Relaxed surfaces of Ba6Zn2O (P21/c)

Miller indices refer to the conventional cell with roughly a = 7.7 Å, b = 8.4 Å, c = 13.4 Å, beta = 124.0°. A slab's termination, or an adsorbate's site, needn't be the most stable one. Unless it was free, the lattice is the bulk crystal's, which may come from another functional.

A (012) slab (36 Ba, 6 O and 12 Zn atoms, net moment 1.4 μB), relaxed in r2SCAN+rVV10 with the first 18 atoms held:
54
Lattice="7.6698 0 0 -0.1525 19.7563 0 0 0 29.0463" pbc="T T F"
Ba 1.344 11.279 12.479
Ba 5.255 1.957 12.853
Zn 0.298 8.083 12.929
Ba 2.975 18.472 13.08
O 0 13.582 13.326
Ba 4.695 8.692 13.571
Zn 7.372 19.081 13.723
Ba 2.568 5.451 13.798
Ba 6.326 15.885 14.172
Ba 2.273 14.477 14.662
Zn 3.614 11.46 15.244
Ba 6.184 5.525 15.287
O 3.911 7.099 15.615
Ba 6.886 12.285 15.568
Ba 0.936 1.914 15.662
Ba 1.638 8.674 15.943
Zn 4.209 2.739 15.985
Ba 5.397 19.478 16.568
Ba 1.17 4.964 7.801
Ba 5.807 15.073 8.265
Ba 2.741 11.962 8.36
Zn 0.393 1.551 8.696
Ba 6.494 8.841 8.84
Ba 4.586 2.011 8.938
O 0.217 6.792 9.057
Ba 2.421 18.494 9.2
Zn 7.334 12.204 9.351
Ba 2.268 7.775 10.256
Ba 6.103 18.64 10.639
Zn 3.413 4.631 10.65
O 3.88 0.355 10.915
Ba 6.702 5.47 10.948
Ba 0.963 14.934 11.136
Zn 4.308 15.808 11.234
Ba 1.655 1.967 11.505
Ba 5.43 12.674 11.935
Ba 1.391 18.025 17.016
Ba 5.321 8.738 17.409
Zn 0.622 14.837 17.603
Ba 2.964 5.526 17.65
Ba 4.984 15.408 18.038
O 0.17 0.61 18.059
Zn 7.306 6.173 18.351
Ba 2.582 12.126 18.436
Ba 6.397 2.918 18.679
Ba 2.413 1.574 19.38
Zn 3.649 18.332 19.417
O 4.012 13.825 19.802
Ba 6.923 19.01 20.112
Ba 1.015 8.571 20.335
Zn 4.232 9.435 20.335
Ba 5.82 12.502 20.686
Ba 2.306 15.381 20.68
Ba 5.15 6.249 21.076

A (010) slab (24 Ba, 4 O and 8 Zn atoms, net moment 1.2 μB), relaxed in r2SCAN+rVV10 with the first 16 atoms held:
36
Lattice="7.6698 0 0 -0.1525 11.0444 0 0 0 31.5107" pbc="T T F"
Ba 5.397 0.608 12.219
Zn 3.461 8.267 13.021
Ba 0.783 2.585 13.53
O 0 0 13.708
Ba 6.734 8.459 13.886
Zn 4.056 2.777 14.394
Ba 2.12 10.436 15.197
Ba 2.415 6.107 15.42
Ba 6.326 0.585 16.09
Ba 6.031 4.914 16.314
Zn 0.145 8.299 17.116
Ba 2.975 2.937 17.625
O 3.759 5.522 17.803
Ba 4.542 8.107 17.981
Zn 7.372 2.745 18.489
Ba 1.486 6.13 19.292
Ba 6.83 0.115 8.272
Ba 6.402 5.361 8.396
Ba 3.067 3.227 8.99
Ba 3.699 7.879 9.431
O 4.114 5.386 9.681
Zn 7.518 2.775 10.317
Zn 6.97 8.289 10.28
Ba 1.387 5.917 11.462
Ba 1.345 10.634 11.514
Ba 5.122 5.049 12.048
Ba 1.211 10.571 19.462
Ba 5.298 0.395 20.049
Ba 5.256 5.112 19.997
Zn 3.211 2.767 21.231
Zn 3.607 8.298 21.193
O 0.203 10.908 21.829
Ba 7.61 2.357 22.08
Ba 6.826 8.749 22.52
Ba 2.491 10.883 23.114
Ba 2.918 5.637 23.239

A (21-1) slab (48 Ba, 8 O and 16 Zn atoms, net moment 3.7 μB), relaxed in r2SCAN+rVV10 with the first 31 atoms held:
72
Lattice="13.7508 0 0 -3.9088 15.1754 0 0 0 28.5811" pbc="T T F"
Ba 5.984 0.624 11.984
Zn 5.141 5.854 12.118
Ba 4.59 9.282 12.434
Ba 11.932 1.805 12.641
Zn 2.369 12.49 12.676
Ba 11.874 5.681 12.868
O 0.085 3.821 13.008
Ba 0.304 9.796 13.004
O -1.869 11.409 13.008
Ba 9.708 13.022 13.012
Ba 2.046 1.961 13.148
Zn 7.643 10.328 13.34
Ba 1.989 5.837 13.375
Ba 5.422 13.536 13.582
Zn 8.78 1.789 13.897
Ba 7.937 7.019 14.031
Ba -0.469 13.257 14.55
Ba 5.602 3.884 14.791
Ba 10.947 10.122 15.309
Zn 0.263 0.177 15.443
Ba -0.288 3.605 15.759
Zn 11.241 6.813 16
Ba 3.145 11.303 15.966
Ba 6.996 0.004 16.192
Ba 9.176 4.119 16.329
O 7.003 5.732 16.333
Ba 4.829 7.345 16.337
O 5.049 13.32 16.333
Ba 7.01 11.459 16.473
Ba 10.861 0.16 16.699
Zn 2.765 4.651 16.665
Ba -1.167 9.905 7.902
Ba 4.849 0.061 8.032
Ba 10.927 5.87 8.501
Ba 9.458 15.123 8.831
Ba 8.682 0.707 9.017
Zn 10.021 11.749 9.224
Ba 2.872 7.647 9.332
O 6.355 1.41 9.501
Ba 6.715 7.842 9.54
Ba 3.03 11.448 9.488
Ba 4.904 3.529 9.627
Zn 11.175 2.89 9.706
O 4.753 9.511 9.86
Ba 6.822 11.618 10.103
Zn 2.496 0.967 10.186
Ba 0.495 3.971 10.256
Zn -0.353 7.574 10.411
Ba -0.978 12.757 10.832
Ba 8.464 4.022 11.391
Ba 10.423 9.447 11.474
Ba 0.589 7.927 16.759
Ba 3.092 1.441 17.442
Zn 0.047 11.375 17.524
Ba 8.42 7.676 17.841
Ba -3.157 13.229 18.124
Ba 6.148 4.499 18.641
Zn 5.219 9.661 18.647
Ba 4.555 13.21 19.028
Zn 6.503 1.123 19.112
Ba 12.318 5.48 19.109
O -1.799 15.079 19.287
O 0.44 7.604 19.374
Ba -1.623 9.244 19.702
Zn 7.63 14.152 19.69
Ba 2.205 5.829 19.795
Zn 9.213 5.219 19.877
Ba 2.14 9.637 19.917
Ba 0.225 13.929 20.056
Ba 0.358 1.237 20.299
Ba 9.473 1.881 20.506
Ba 7.61 10.937 20.747

A (110) slab (36 Ba, 6 O and 12 Zn atoms, net moment 3.8 μB), relaxed in r2SCAN+rVV10 with the first 23 atoms held:
54
Lattice="11.2209 0 0 5.1383 12.3323 0 0 0 30.6672" pbc="T T F"
Zn 3.589 6.025 12.589
Ba 2.956 2.17 12.74
Zn 8.845 5.828 12.914
Ba 16.27 12.139 13.055
Ba 6.341 7.997 13.424
O 11.537 2.43 13.584
Ba 10.65 9.195 13.745
Ba 11.942 5.053 14.114
Zn 8.146 11.364 14.255
Ba 8.896 2.689 14.429
Zn 13.401 11.166 14.58
Ba 5.209 4.835 15.344
Ba 14.438 8.163 15.771
Ba 5.473 0.576 16.001
O 5.874 7.35 16.091
Ba 1.137 1.793 16.182
Ba 8.532 6.538 16.411
Ba 6.54 9.866 16.838
Zn 9.568 3.535 17.603
Ba 14.073 12.012 17.753
Zn 3.603 3.337 17.927
Ba 11.027 9.648 18.069
Ba 12.319 5.506 18.437
Ba 5.549 2.488 7.996
Zn 14.273 8.442 8.32
Ba 11.593 10.509 8.539
Ba 16.019 11.756 8.457
Ba 6.255 7.053 8.563
O 5.423 4.754 8.935
Ba 2.942 5.095 9.324
Zn 8.23 1.061 9.611
Zn 2.427 1.457 9.618
Ba 10.548 7.36 10.383
Ba 8.348 10.677 10.783
Ba 10.688 2.949 10.976
O 11.009 9.833 10.993
Ba 6.459 4.231 11.276
Ba 13.995 9.119 11.419
Ba 6.512 0 11.995
O 11.418 12.256 18.616
Ba 5.221 6.8 18.746
Ba 6.707 2.66 18.954
Ba 3.491 0.171 19.261
Zn 13.952 8.945 19.304
Zn 8.066 8.879 19.631
Ba 11.153 2.622 20.677
O 12.536 4.804 20.942
Ba 8.463 5.877 20.869
Ba 5.166 10.24 21.076
Ba 12.075 11.88 21.076
Ba 3.534 3.747 21.512
Ba 12.532 7.059 21.936
Zn 2.281 0.393 22.192
Ba 8.799 9.662 22.784

A (111) slab (36 Ba, 6 O and 12 Zn atoms, net moment 2.9 μB), relaxed in r2SCAN+rVV10 with the first 18 atoms held:
54
Lattice="11.2209 0 0 -0.84 15.6482 0 0 0 27.093" pbc="T T F"
Ba 10.65 6.249 11.915
Ba 0.297 14.105 11.851
Ba 5.209 1.607 12.033
Ba 5.049 9.259 12.205
Ba 8.094 11.599 12.663
Zn 8.146 8.14 13.093
Zn 2.181 7.849 13.338
O 5.874 3.75 13.546
Ba 3.217 4.622 13.504
O 5.454 11.574 13.546
Ba 8.532 2.878 13.589
Zn 8.728 15.299 13.755
Zn 2.763 15.008 14
Ba 2.814 11.549 14.43
Ba 5.86 13.89 14.888
Ba 6.54 5.893 15.06
Ba 1.098 1.251 15.178
Ba 10.612 9.044 15.242
Ba 4.791 11.126 7.943
Ba 6.127 3.308 8.015
Ba 10.533 5.314 8.142
Ba 10.412 13.039 8.197
Ba 2.67 0.117 8.554
Ba 2.521 6.87 9.444
Ba 8.59 8.569 9.358
Zn 2.197 12.37 9.54
O -0.173 7.31 9.597
Zn 7.572 11.939 9.576
O -0.433 15.287 9.622
Zn 3.382 3.646 9.95
Ba 8.161 15.569 10.038
Zn 8.675 3.427 10.204
Ba 0.58 2.221 10.926
Ba 0.652 9.793 10.897
Ba 6.333 5.355 11.349
Ba 4.769 13.165 11.382
Ba 5.415 2.145 15.744
Ba 6.139 9.983 15.711
Ba -0.052 5.28 16.167
Ba 10.257 13.356 16.196
Zn 3.073 4.073 16.889
Zn 8.367 3.854 17.143
Ba 2.747 7.58 17.055
O 0.7 0.191 17.496
O 0.12 7.861 17.471
Zn 3.337 11.209 17.517
Ba 9.228 0.631 17.649
Zn 8.711 10.778 17.553
Ba 2.318 14.58 17.735
Ba 9.078 7.384 18.539
Ba 0.497 10.11 18.896
Ba 1.216 2.187 18.951
Ba 5.621 4.193 19.078
Ba 6.118 12.022 19.15

A (11-1) slab (24 Ba, 4 O and 8 Zn atoms, net moment 3.1 μB), relaxed in r2SCAN+rVV10 with the first 14 atoms held:
36
Lattice="11.0454 0 0 0.1059 11.2204 0 0 0 26.9305" pbc="T T F"
Ba 5.078 5.7 11.549
Ba 10.618 10.023 11.481
Zn 8.402 1.574 11.632
Zn 8.43 7.539 12.012
Ba 8.255 4.444 13.432
Ba 0.709 1.915 13.498
Ba 5.042 2.239 13.517
Ba 2.786 9.794 13.676
O 5.682 4.873 14.152
O 0.212 10.484 14.152
Ba 8.683 11.173 14.628
Ba 6.321 7.508 14.787
Ba 10.654 7.832 14.806
Ba 3.108 5.303 14.871
Ba 5.303 8.912 7.506
Ba 0.306 7.963 7.944
Ba 2.687 5.062 8.217
O 0.072 5.551 8.848
O 5.382 10.912 8.837
Ba 6.278 1.954 8.905
Ba 8.472 5.921 9.07
Ba 10.684 2.852 9.2
Ba 2.852 0.185 9.394
Zn 2.944 8.145 10.24
Zn 2.793 3.146 11.025
Ba 6.306 9.885 11.082
Ba 0.704 5.895 11.369
Zn 2.868 2.256 16.177
Zn 3.194 8.249 16.508
Zn 8.679 6.101 16.616
Ba 0.823 10.857 16.798
Ba 6.168 4.071 16.852
Ba 5.064 11.212 17.272
Ba 10.788 3.723 17.471
Zn 8.422 0.964 17.661
Ba 8.36 8.666 18.571

A (11-3) slab (36 Ba, 6 O and 12 Zn atoms, net moment 4.3 μB), relaxed in r2SCAN+rVV10 with the first 22 atoms held:
54
Lattice="11.2209 0 0 0.6316 15.8067 0 0 0 27.3651" pbc="T T F"
Ba 10.754 2.34 11.499
Ba 1.137 10.179 11.468
Ba 6.7 13.218 11.642
Ba 6.644 5.489 11.812
Ba 11.187 14.323 12.228
Ba 11.131 6.593 12.398
Ba 6.445 1.665 12.54
Ba 5.473 9.633 12.571
Ba 3.321 3.95 13.104
Zn 3.007 7.497 13.504
Zn 8.263 7.745 13.791
O 5.978 4.005 13.975
Ba 8.935 11.025 13.963
O 6.294 11.908 13.975
Ba 3.654 12.792 13.988
Zn 3.694 0.265 14.16
Zn 8.949 0.513 14.447
Ba 8.636 4.06 14.847
Ba 5.512 6.345 15.411
Ba 7.115 14.184 15.38
Ba 0.826 1.417 15.553
Ba 1.401 9.494 15.723
Ba 0.485 1.383 7.953
Ba 5.396 11.242 8.385
Ba 5.051 3.15 8.46
Ba 0.942 13.24 8.624
Ba 10.513 5.531 8.669
Ba 9.073 15.555 9.056
Zn 8.218 3.111 9.709
Ba 2.71 7.13 9.776
Ba 9.094 8.912 9.844
Zn 2.084 3.709 9.89
O 11.827 15.657 9.891
O 11.339 7.565 10.059
Zn 9.482 12.135 10.32
Zn 3.469 12.347 10.702
Ba 3.374 15.782 10.77
Ba 5.334 2.447 16.142
Ba 1.06 5.578 16.118
Ba 11.345 13.566 16.132
Ba 5.873 10.621 16.458
Zn 8.974 11.627 17.209
Zn 2.892 12.008 17.28
Ba 9.441 7.97 17.503
Zn 3.709 4.811 17.822
Zn 9.681 4.309 17.909
O 0.705 0.802 18.064
O 0.631 8.714 18.057
Ba 9.39 0.825 18.289
Ba 3.237 15.084 18.48
Ba 2.625 7.815 19.159
Ba 1.259 3.023 19.262
Ba 11.505 10.938 19.261
Ba 6.685 4.693 19.453

A (21-3) slab (48 Ba, 8 O and 16 Zn atoms, net moment 3 μB), relaxed in r2SCAN+rVV10 with the first 29 atoms held:
72
Lattice="13.7508 0 0 4.0789 15.2844 0 0 0 28.2419" pbc="T T F"
Zn 8.317 14.462 11.992
Ba 7.557 9.163 12.149
Ba 15.417 10.142 12.383
Zn 7.096 5.866 12.546
Ba 5.014 2.626 12.582
Ba 15.656 14.493 12.621
Ba 13.829 6.603 12.765
Ba 8.879 2.99 12.967
Ba 11.131 10.385 13.111
Zn 1.862 3.727 13.186
Ba 3.943 6.968 13.151
Ba 11.37 14.736 13.35
Ba 1.401 0.431 13.583
Zn 4.719 10.415 13.74
O 6.918 1.951 14.517
Ba 9.892 6.957 14.502
O 8.957 9.593 14.517
Ba 8.023 12.23 14.531
Zn 13.196 8.772 15.294
Ba 12.435 3.472 15.45
Ba 6.545 4.451 15.684
Zn 11.974 0.175 15.847
Ba 6.784 8.802 15.923
Ba 13.971 12.219 15.883
Ba 4.956 0.912 16.066
Ba 4.086 12.584 16.268
Ba 2.259 4.694 16.412
Ba 8.822 1.277 16.452
Zn 10.819 13.321 16.487
Ba 9.382 7.779 7.392
Ba 10.319 3.611 7.758
O 9.05 5.654 8.41
O 10.825 13.511 8.814
Ba 16.518 14.829 8.875
Ba 6.677 0.562 8.988
Zn 13.033 5.122 9.146
Ba 14.054 8.302 9.127
Ba 6.778 5.082 9.272
Ba 8.924 12.216 9.298
Ba 12.88 12.475 9.467
Ba 4.089 8.758 9.641
Zn 16.08 11.563 9.558
Ba 2.191 0.901 9.852
Ba 2.45 5.149 10.061
Zn 10.916 9.358 10.056
Zn 9.786 1.157 10.316
Ba 10.347 6.143 10.681
O 0.029 0.006 11.129
O 2.142 7.644 11.078
Ba 5.11 12.7 11.229
Ba 12.814 2.654 11.312
Ba 2.551 9.101 16.544
Ba 10.277 10.096 16.971
Zn 9.558 4.802 17.343
Ba 1.074 1.241 17.683
Ba 12.855 6.475 17.833
O 15.848 11.507 17.942
O 13.871 3.793 18.003
Zn 4.335 3.198 18.418
Zn 6.935 9.696 18.911
Ba 7.497 12.934 18.885
Ba 15.458 14.032 18.918
Ba 5.041 6.72 19.174
Ba 11.707 2.978 19.266
Zn 15.684 7.505 19.338
Ba 13.874 10.325 19.352
Ba 11.352 14.065 19.608
Ba 7.284 3.257 19.839
Ba 9.188 7.264 19.807
Ba 3.871 10.875 19.898
Zn 4.663 14.371 20.139
Ba 1.572 4.174 20.179

A (11-2) slab (36 Ba, 6 O and 12 Zn atoms, net moment 2 μB), relaxed in r2SCAN+rVV10 with the first 23 atoms held:
54
Lattice="11.2209 0 0 -5.3468 12.433 0 0 0 30.6214" pbc="T T F"
Ba 5.313 0.482 12.264
Ba 5.512 4.341 12.775
Ba -2.286 9.238 12.873
O 6.294 10.073 13.163
Ba 3.654 10.908 13.453
Ba 1.202 3.372 13.551
Ba 1.401 7.231 14.063
Zn 9.672 1.534 14.648
Ba -1.922 5.364 14.806
Zn 3.707 1.679 14.999
Ba 5.889 8.095 14.966
Ba -4.106 11.791 15.212
O 0.736 5.142 15.65
Ba 0.231 10.926 16.087
Ba 6.804 2.189 16.333
Zn -2.235 8.605 16.301
Ba 3.393 4.92 16.494
Zn 3.021 8.75 16.652
Ba 0.07 3.052 17.237
Ba 0.269 6.911 17.748
Ba 3.692 11.809 17.846
O 6.398 0.211 18.136
Ba 3.758 1.046 18.427
Ba 2.512 7.579 7.754
Ba -1.831 8.736 8.025
Ba 6.452 0.602 8.555
O 0.262 7.66 8.637
Ba 6.501 4.646 9.065
Ba 3.347 2.675 9.664
Ba -0.232 5.482 9.882
Zn -1.618 11.395 9.976
Zn 3.458 11.204 10.148
O 5.936 2.493 10.464
Ba 1.012 9.167 10.686
Zn 3.09 5.935 10.935
Ba 5.562 8.367 11.043
Ba -4.626 12.009 11.208
Ba 8.639 2.277 11.446
Zn 8.19 6.073 11.687
Ba 7.375 5.919 18.506
Ba -3.88 9.777 19.019
Zn 4.686 4.17 19.523
Ba 4.087 7.787 19.753
Ba 0.77 10.533 19.987
Zn -1.487 4.269 20.186
Ba 7.141 1.72 20.262
O 6.884 7.626 20.826
Zn 3.941 11.015 20.93
Ba 0.186 1 21.13
Ba 1.826 4.79 21.163
Zn -2.283 11.254 21.343
Ba -1.786 7.549 21.608
Ba 6.358 5.466 22.141
Ba 6.202 9.323 22.737

A (11-3) slab (36 Ba, 6 O and 12 Zn atoms, net moment 2.2 μB), relaxed in r2SCAN+rVV10 with the first 18 atoms held:
54
Lattice="11.2209 0 0 0.6316 15.8067 0 0 0 27.1192" pbc="T T F"
Ba 11.187 14.323 11.812
Ba 11.131 6.593 11.982
Ba 6.445 1.665 12.124
Ba 5.473 9.633 12.155
Ba 3.321 3.95 12.688
Zn 3.007 7.497 13.088
Zn 8.263 7.745 13.376
Ba 8.935 11.025 13.547
O 5.978 4.005 13.56
O 6.294 11.908 13.56
Ba 3.654 12.792 13.572
Zn 3.694 0.265 13.744
Zn 8.949 0.513 14.031
Ba 8.636 4.06 14.431
Ba 5.512 6.345 14.995
Ba 7.115 14.184 14.964
Ba 0.826 1.417 15.138
Ba 1.401 9.494 15.308
Ba 5.32 3.297 8.047
Ba 5.97 11.444 8.116
Ba 10.8 4.932 8.264
Ba 0.864 12.835 8.265
Ba 9.096 0.148 8.438
Ba 9.362 8.615 9.139
Ba 2.656 7.132 9.289
O 11.808 15.102 9.437
O 11.336 7.136 9.479
Zn 2.368 3.635 9.622
Zn 8.261 3.263 9.714
Ba 3.062 15.769 9.784
Zn 9.289 11.834 10.054
Zn 3.622 12.328 10.24
Ba 1.278 10.317 11.305
Ba 10.899 2.373 11.386
Ba 6.601 5.576 11.385
Ba 6.684 13.431 11.369
Ba 5.356 2.434 15.734
Ba 1.058 5.637 15.733
Ba 5.904 10.385 15.751
Ba 11.31 13.5 15.814
Zn 8.966 11.489 16.879
Zn 3.299 11.982 17.065
Ba 9.527 8.048 17.335
Zn 3.696 4.748 17.406
Zn 9.589 4.375 17.497
O 0.621 0.874 17.641
O 0.78 8.714 17.682
Ba 9.301 0.878 17.83
Ba 3.226 15.201 17.981
Ba 2.861 7.863 18.681
Ba 1.156 3.078 18.855
Ba 0.504 10.982 18.855
Ba 6.619 12.373 19.003
Ba 6.637 4.714 19.072

A (10-4) slab (48 Ba, 8 O and 16 Zn atoms, net moment 3.2 μB), relaxed in r2SCAN+rVV10 with the first 36 atoms held:
72
Lattice="8.1904 0 0 0 25.6604 0 0 0 27.6063" pbc="T T F"
Zn 4.782 10.364 11.201
Zn 7.504 23.194 11.201
Ba 8.012 11.409 11.522
Ba 4.273 24.239 11.522
Ba 5.584 3.594 11.723
Ba 6.701 16.424 11.723
Ba 1.713 4.443 12.102
Ba 2.383 17.273 12.102
O 4.095 5.907 12.153
Ba 6.478 7.372 12.203
O 0 18.737 12.153
Ba 5.808 20.202 12.203
Ba 2.606 8.22 12.582
Ba 1.489 21.05 12.582
Ba 0.178 0.405 12.783
Ba 3.917 13.236 12.783
Zn 3.409 1.45 13.104
Zn 0.686 14.28 13.104
Zn 7.504 4.457 14.502
Zn 4.782 17.287 14.502
Ba 4.273 5.502 14.823
Ba 8.012 18.332 14.823
Ba 5.584 10.517 15.025
Ba 6.701 23.347 15.025
Ba 1.713 11.366 15.403
Ba 2.383 24.196 15.403
O 0 0 15.454
Ba 5.808 1.465 15.504
O 4.095 12.83 15.454
Ba 6.478 14.295 15.504
Ba 1.489 2.313 15.883
Ba 2.606 15.143 15.883
Ba 0.178 7.329 16.084
Ba 3.917 20.159 16.084
Zn 3.409 8.373 16.405
Zn 0.686 21.203 16.405
Ba 8.011 4.842 8.081
Ba 4.275 17.672 8.081
Ba 6.859 9.549 8.381
Ba 5.427 22.379 8.381
Zn 4.911 3.451 8.48
Zn 7.375 16.282 8.48
Ba 6.313 0.362 8.647
Ba 5.973 13.192 8.647
Ba 2.335 10.357 8.709
Ba 1.761 23.187 8.709
O 0.047 11.754 8.984
O 4.048 24.584 8.984
Ba 2.609 1.241 9.195
Ba 1.486 14.071 9.195
Ba 3.862 6.38 9.488
Ba 0.233 19.211 9.488
Zn 0.722 7.467 9.922
Zn 3.374 20.297 9.922
Zn 7.469 11.27 17.684
Zn 4.817 24.101 17.684
Ba 4.328 12.357 18.118
Ba 7.957 25.187 18.118
Ba 6.705 4.666 18.412
Ba 5.581 17.497 18.412
O 8.143 6.983 18.622
O 4.142 19.813 18.622
Ba 5.856 8.38 18.897
Ba 6.43 21.211 18.897
Ba 2.217 5.546 18.959
Ba 1.878 18.376 18.959
Zn 0.815 2.456 19.126
Zn 3.28 15.286 19.126
Ba 1.332 9.189 19.225
Ba 2.763 22.019 19.225
Ba 3.915 1.066 19.525
Ba 0.18 13.896 19.525

A (21-2) slab (36 Ba, 6 O and 12 Zn atoms, net moment 6 μB), relaxed in r2SCAN+rVV10 with the first 18 atoms held:
54
Lattice="11.0454 0 0 0.1059 18.0872 0 0 0 25.4571" pbc="T T F"
Ba 3.108 8.773 11.373
Ba 0.745 2.863 11.501
Ba 2.786 13.413 11.626
Ba 5.078 2.76 11.809
Zn 2.933 5.389 11.766
Ba 6.321 10.895 11.975
Ba 10.654 11.197 12.093
O 0.212 13.921 12.292
Ba 0.815 16.645 12.491
Ba 5.148 16.947 12.609
Zn 8.43 4.366 12.818
Ba 6.285 6.995 12.775
Ba 8.683 14.43 12.958
Ba 10.618 6.892 13.083
Ba 8.255 0.983 13.211
O 5.682 1.169 14.028
Zn 2.961 10.944 13.972
Zn 8.508 9.481 14.084
Ba 2.753 15.835 7.681
Ba 0.568 10.581 7.828
Ba 2.204 2.695 7.9
Ba 5.273 10.075 8.219
Ba 5.985 0.321 8.55
Zn 3.065 12.593 8.591
Ba 10.327 0.064 8.754
Ba 0.857 6.077 9.021
O 0.213 3.579 9.089
Ba 5.034 6.192 9.124
Ba 6.357 14.157 9.08
Ba 8.739 3.814 9.27
Zn 8.47 11.593 9.418
Ba 10.565 14.176 9.637
Ba 8.299 8.369 9.843
Zn 2.74 0.158 10.249
O 5.674 8.529 10.366
Zn 8.227 16.789 10.682
Ba 2.947 1.422 14.481
Ba 0.81 13.705 14.892
Zn 3.049 16.214 15.04
Ba 2.703 5.86 15.295
Zn 9.607 16.479 15.432
Ba 6.333 3.36 15.572
O 0.223 6.603 15.584
Ba 10.648 3.698 15.829
Ba 4.732 13.415 15.764
Ba 0.828 9.236 15.911
Ba 5.357 9.548 16.101
Zn 9.135 0.726 16.294
Ba 6.024 17.777 16.284
Ba 8.965 7.011 16.54
O 6.17 11.721 16.66
Ba 8.448 11.986 16.778
Zn 3.124 2.624 17.23
Ba 1.111 17.528 17.455

A (10-3) slab (36 Ba, 6 O and 12 Zn atoms, net moment 3.2 μB), relaxed in r2SCAN+rVV10 with the first 18 atoms held:
54
Lattice="8.1904 0 0 0 19.0259 0 0 0 28.5787" pbc="T T F"
Ba 6.701 10.577 12.352
Ba 3.917 7.253 12.843
Ba 2.383 11.347 12.873
Zn 7.504 17.335 13.013
O 0 12.781 13.176
Zn 0.686 8.226 13.34
Ba 5.808 14.214 13.48
Ba 4.273 18.308 13.51
Ba 1.489 14.984 14
Ba 5.584 4.187 14.578
Ba 0.178 0.863 15.069
Ba 1.713 4.957 15.099
Zn 4.782 10.945 15.239
O 4.095 6.39 15.402
Zn 3.409 1.836 15.566
Ba 6.478 7.824 15.706
Ba 8.012 11.918 15.736
Ba 2.606 8.594 16.226
Ba 6.783 3.044 7.211
Ba 2.133 5.456 7.962
Ba 6.442 7.611 8.172
Ba 3.388 1.15 8.482
Ba 4.322 12.573 8.985
O 0.448 6.95 9.058
Zn 7.243 10.927 9.119
Zn 0.807 2.745 9.474
Ba 1.732 8.98 9.657
Zn 4.909 4.327 9.818
Ba 5.433 17.105 9.998
Ba 0.25 13.665 10.62
Ba 1.608 17.857 10.701
O 3.99 0.138 10.883
Ba 6.487 1.583 11.147
Ba 7.93 5.677 11.184
Zn 3.357 14.808 11.291
Ba 2.853 2.54 11.935
Ba 6.948 16.631 16.644
Zn 7.453 4.363 17.288
Ba 3.835 13.494 17.394
Ba 2.392 17.588 17.432
O 8.086 0.007 17.696
Ba 5.703 1.314 17.878
Ba 4.345 5.506 17.959
Ba 1.338 2.066 18.581
Zn 0.814 14.844 18.76
Ba 5.827 10.191 18.922
Zn 4.903 16.426 19.105
Zn 3.148 8.244 19.46
O 4.544 12.221 19.521
Ba 0.227 6.598 19.594
Ba 7.483 18.021 20.096
Ba 2.347 11.56 20.406
Ba 6.229 13.715 20.617
Ba 2.688 16.126 21.368

A (001) slab (24 Ba, 4 O and 8 Zn atoms, net moment 1.9 μB), relaxed in r2SCAN+rVV10 with the first 12 atoms held:
36
Lattice="7.6698 0 0 0 16.3808 0 0 0 26.8676" pbc="T T F"
Ba 4.847 4.273 11.445
Ba 4.847 12.464 11.445
Ba 2.72 1.713 13.445
Ba 1.791 5.584 13.422
Ba 2.72 9.903 13.445
Ba 1.791 13.775 13.422
O 4.064 4.095 14.03
O 4.064 12.286 14.03
Ba 6.336 2.606 14.639
Ba 5.407 6.478 14.615
Ba 6.336 10.797 14.639
Ba 5.407 14.668 14.615
Ba 6.43 1.497 7.639
Ba 5.593 7.224 7.739
O 0.254 0.095 8.842
O 7.604 7.751 8.898
Ba 1.731 9.553 8.902
Ba 1.236 14.195 8.928
Ba 1.337 5.634 9.1
Ba 2.304 1.557 9.312
Zn 3.534 7.468 11.012
Ba 6.83 0.115 11.229
Ba 6.838 8.361 11.281
Zn 0.509 11.666 11.327
Zn 3.536 15.6 11.285
Zn 0.417 3.356 11.424
Zn 4.193 0.657 16.452
Zn 0.16 4.716 16.451
Zn 4.311 8.951 16.595
Ba 2.947 12.13 16.617
Ba 3.558 3.927 16.715
Zn 7.216 13.186 16.917
Ba 1.025 0.005 17.045
Ba 1.18 7.829 17.111
Ba 6.086 10.722 18.892
Ba 5.082 15.03 18.88

A (10-1) slab (24 Ba, 4 O and 8 Zn atoms, net moment 2.4 μB), relaxed in r2SCAN+rVV10:
36
Lattice="8.1904 0 0 0 11.0454 0 0 0 30.4447" pbc="T T F"
Ba 0.834 11.031 7.807
Ba 1.177 5.343 8.167
Ba 4.266 7.694 8.447
O 3.487 5.547 9.35
Zn 7.725 2.652 9.411
Ba 4.299 3.138 9.59
Zn 0.662 8.319 9.818
Ba 6.636 10.601 11.022
Ba 6.622 6.116 11.135
Ba 2.675 6.159 11.754
Ba 2.444 10.551 11.762
Ba 0.373 2.671 12.458
Zn 4.889 8.401 13.05
Zn 3.7 2.849 13.152
O 0.084 0.151 13.301
Ba 8.152 8.637 14.164
Ba 5.901 0.716 14.596
Ba 5.748 4.959 15.007
Ba 1.653 0.828 15.437
Ba 1.806 5.072 15.849
Ba 4.057 8.196 16.281
O 4.179 5.636 17.144
Zn 7.796 2.939 17.293
Zn 0.794 8.432 17.395
Ba 4.469 3.117 17.987
Ba 6.54 6.282 18.683
Ba 6.77 10.674 18.691
Ba 2.527 10.716 19.31
Ba 2.541 6.232 19.422
Zn 4.757 8.514 20.627
Ba 0.204 2.649 20.855
Zn 3.63 3.135 21.034
O 7.582 0.24 21.095
Ba 0.171 9.139 21.998
Ba 5.272 0.444 22.278
Ba 4.929 5.802 22.638
